Relaxed structures: R-3m Ba3V2O8(0001) on Cmcm Ta3N5(110)

2 cells of Ba3V2O8(0001) on 1 of Ta3N5(110), with [1-210] along [1-10]; the film is strained by +3.1% and −4.8% in the plane and +1.0% along its normal. The learned potential PET-MAD placed the film on the substrate, for up to three pairs of terminations. DFT then relaxed up to 6 Å on each side of the interface, with the rest of the substrate held and the rest of the film rigid, and the same atoms of each slab alone.

The interface (18 Ba, 70 N, 48 O, 42 Ta and 12 V atoms), relaxed in r2SCAN+rVV10:
190
Lattice="5.4743 0 0 0 10.272 0 0 0 60.48" pbc="T T F"
N 0.017 5.902 7.282
N 0.022 9.509 7.284
N 0.725 2.568 7.586
Ta 0.86 7.705 7.818
Ta 1.366 0.642 8.003
Ta 1.364 4.5 8.003
N 2.422 6.398 8.125
N 2.427 9.009 8.12
N 3.302 1.212 8.485
N 3.303 3.927 8.48
Ta 4.069 5.758 8.761
Ta 4.071 9.65 8.763
Ta 4.644 2.568 9.038
N 5.16 7.705 9.309
N 0.367 0.751 9.571
N 0.366 4.384 9.57
N 3.914 5.898 10.876
N 3.913 9.512 10.876
N 4.569 2.568 11.132
Ta 4.955 7.702 11.335
Ta 0.092 0.607 11.563
Ta 0.092 4.526 11.563
N 0.919 6.36 11.916
N 0.922 9.046 11.917
N 1.83 1.224 12.183
N 1.83 3.912 12.183
Ta 2.659 5.753 12.497
Ta 2.659 9.655 12.497
Ta 3.265 2.568 12.726
N 3.649 7.704 12.872
N 4.333 0.757 13.13
N 4.333 4.379 13.13
N 2.53 5.893 14.519
N 2.53 9.515 14.519
N 3.214 2.568 14.778
Ta 3.597 7.704 14.923
Ta 4.203 0.617 15.152
Ta 4.203 4.519 15.152
N 5.033 6.36 15.466
N 5.033 9.048 15.466
N 0.459 1.224 15.807
N 0.459 3.912 15.807
Ta 1.289 5.753 16.121
Ta 1.289 9.655 16.121
Ta 1.895 2.568 16.35
N 2.278 7.704 16.495
N 2.962 0.757 16.754
N 2.962 4.379 16.754
N 1.159 5.893 18.143
N 1.159 9.515 18.143
N 1.843 2.568 18.401
Ta 2.226 7.704 18.546
Ta 2.832 0.617 18.776
Ta 2.832 4.519 18.776
N 3.662 6.36 19.089
N 3.662 9.048 19.089
N 4.563 1.224 19.43
N 4.563 3.912 19.43
Ta 5.392 5.753 19.744
Ta 5.392 9.655 19.744
Ta 0.524 2.568 19.973
N 0.907 7.704 20.118
N 1.591 0.757 20.377
N 1.591 4.379 20.377
N 5.263 5.893 21.766
N 5.263 9.515 21.766
N 0.472 2.568 22.025
Ta 0.856 7.704 22.17
Ta 1.462 0.617 22.399
Ta 1.462 4.519 22.399
N 2.291 6.36 22.713
N 2.291 9.048 22.713
N 3.192 1.224 23.054
N 3.192 3.912 23.054
Ta 4.021 5.753 23.368
Ta 4.021 9.655 23.368
Ta 4.627 2.568 23.597
N 5.011 7.704 23.742
N 0.221 0.757 24
N 0.221 4.379 24
N 3.892 5.893 25.389
N 3.892 9.515 25.389
N 4.576 2.568 25.648
Ta 4.959 7.704 25.793
Ta 0.091 0.617 26.022
Ta 0.091 4.519 26.022
N 0.919 6.361 26.337
N 0.923 9.049 26.296
N 1.827 1.228 26.631
N 1.817 3.914 26.667
Ta 2.65 9.68 26.919
Ta 2.652 5.746 26.999
Ta 3.266 2.576 27.219
N 3.643 7.7 27.389
N 4.33 0.761 27.639
N 4.309 4.378 27.635
N 2.425 9.549 28.913
N 2.451 5.875 29.033
N 3.101 2.542 29.238
Ta 3.576 7.682 29.445
Ta 4.155 0.619 29.712
Ta 4.142 4.528 29.703
N 4.967 9.059 29.929
N 4.963 6.35 30.079
N 0.397 3.891 30.322
Ta 1.379 9.638 30.444
N 0.282 1.245 30.564
Ta 1.31 5.715 30.66
Ta 1.883 2.562 30.808
N 2.084 7.79 30.912
N 2.8 0.706 31.227
N 2.88 4.306 31.217
O 1.115 5.647 32.727
O 1.659 2.704 32.932
Ba 4.512 2.101 33.191
V 1.884 4.326 33.644
Ba 2.076 7.939 33.57
O 3.482 4.596 34.047
O 0.572 10.191 34.07
O 4.695 7.772 34.314
O 3.35 10.194 34.364
V 4.763 9.391 34.842
O 1.101 4.238 35.126
O 4.543 2.314 36.138
Ba 4.681 5.848 36.087
O 1.916 7.34 36.139
Ba 1.839 0.846 36.254
O 4.971 9.508 36.527
V 4.608 2.425 37.817
V 1.88 7.566 37.824
O 0.519 1.654 38.443
O 3.232 1.662 38.443
O 4.618 4.06 38.387
O 0.494 6.798 38.443
O 3.257 6.79 38.443
O 1.881 9.196 38.387
Ba 1.879 4.16 39.002
Ba 4.616 9.296 39.002
Ba 1.878 0.742 40.666
Ba 4.615 5.878 40.666
O 0.523 3.244 41.223
O 3.235 3.241 41.221
O 0.498 8.377 41.221
O 3.26 8.38 41.223
O 4.616 0.84 41.281
O 1.879 5.976 41.281
V 4.616 2.465 41.847
V 1.879 7.601 41.847
O 1.876 0.64 43.281
O 4.613 5.776 43.281
Ba 1.877 4.162 43.417
Ba 4.614 9.298 43.417
O 4.615 2.555 43.555
O 1.878 7.691 43.555
V 1.877 0.724 44.988
V 4.615 5.86 44.988
O 1.881 2.348 45.557
O 0.519 5.078 45.612
O 3.232 5.086 45.612
O 4.618 7.484 45.557
O 0.494 10.222 45.612
O 3.257 10.214 45.612
Ba 4.616 2.448 46.171
Ba 1.879 7.584 46.171
Ba 1.878 4.166 47.835
Ba 4.615 9.302 47.835
O 0.498 1.529 48.39
O 3.26 1.532 48.392
O 0.523 6.668 48.392
O 3.235 6.665 48.39
O 4.616 4.264 48.45
O 1.879 9.4 48.45
V 1.879 0.754 49.001
V 4.617 5.89 49.001
O 1.873 3.966 50.413
O 4.61 9.102 50.413
Ba 4.613 2.526 50.617
Ba 1.876 7.662 50.617
O 1.878 0.813 50.713
O 4.615 5.949 50.713
V 1.875 4.175 52.118
V 4.612 9.311 52.118
O 4.628 0.688 52.606
O 1.891 5.824 52.606
O 0.506 3.432 52.776
O 3.222 3.392 52.778
O 0.485 8.528 52.778
O 3.243 8.568 52.776
Ba 1.884 0.834 53.188
Ba 4.621 5.97 53.188

The strained slab of R-3m Ba3V2O8(0001) alone (18 Ba, 48 O and 12 V atoms), relaxed in r2SCAN+rVV10:
78
Lattice="5.4743 0 0 0 10.272 0 0 0 33.6" pbc="T T F"
Ba 4.566 2.319 7.032
Ba 1.83 7.487 7.031
O 0.628 5.044 7.395
O 3.319 10.144 7.414
O 3.337 4.735 7.477
O 0.557 9.909 7.458
O 1.752 2.487 7.586
O 4.498 7.622 7.593
V 1.877 4.129 8.089
V 4.6 9.264 8.095
O 4.58 2.34 9.51
O 1.837 7.484 9.509
Ba 1.869 0.654 9.615
Ba 4.632 5.783 9.611
O 1.827 4.316 9.793
O 4.577 9.455 9.798
V 4.595 2.413 11.22
V 1.859 7.55 11.22
O 0.501 1.633 11.829
O 3.213 1.64 11.83
O 4.599 4.038 11.774
O 0.476 6.776 11.83
O 3.238 6.769 11.829
O 1.862 9.174 11.774
Ba 1.86 4.138 12.389
Ba 4.597 9.274 12.389
Ba 1.859 0.72 14.053
Ba 4.596 5.856 14.053
O 0.504 3.223 14.61
O 3.216 3.219 14.608
O 0.479 8.355 14.608
O 3.241 8.358 14.61
O 4.597 0.819 14.668
O 1.86 5.955 14.668
V 4.597 2.443 15.234
V 1.86 7.579 15.234
O 1.857 0.618 16.668
O 4.595 5.754 16.668
Ba 1.858 4.14 16.804
Ba 4.595 9.276 16.804
O 4.597 2.534 16.942
O 1.86 7.67 16.942
V 1.859 0.703 18.375
V 4.596 5.839 18.375
O 1.862 2.326 18.944
O 4.599 7.462 18.944
O 0.501 5.057 18.999
O 3.213 5.064 18.999
O 0.476 10.2 18.999
O 3.238 10.193 18.999
Ba 4.597 2.426 19.558
Ba 1.86 7.562 19.558
Ba 1.859 4.144 21.222
Ba 4.596 9.28 21.222
O 0.479 1.507 21.777
O 3.241 1.51 21.779
O 4.597 4.243 21.837
O 0.504 6.647 21.779
O 3.216 6.643 21.777
O 1.86 9.379 21.837
V 1.861 0.732 22.388
V 4.598 5.868 22.388
O 1.854 3.944 23.8
O 4.591 9.081 23.8
Ba 4.594 2.505 24.004
Ba 1.857 7.641 24.004
O 1.859 0.791 24.1
O 4.596 5.927 24.1
V 1.856 4.153 25.505
V 4.594 9.289 25.505
O 4.609 0.666 25.993
O 1.872 5.802 25.993
O 0.487 3.41 26.163
O 3.203 3.37 26.165
O 0.466 8.506 26.165
O 3.224 8.546 26.163
Ba 1.865 0.812 26.575
Ba 4.602 5.948 26.575
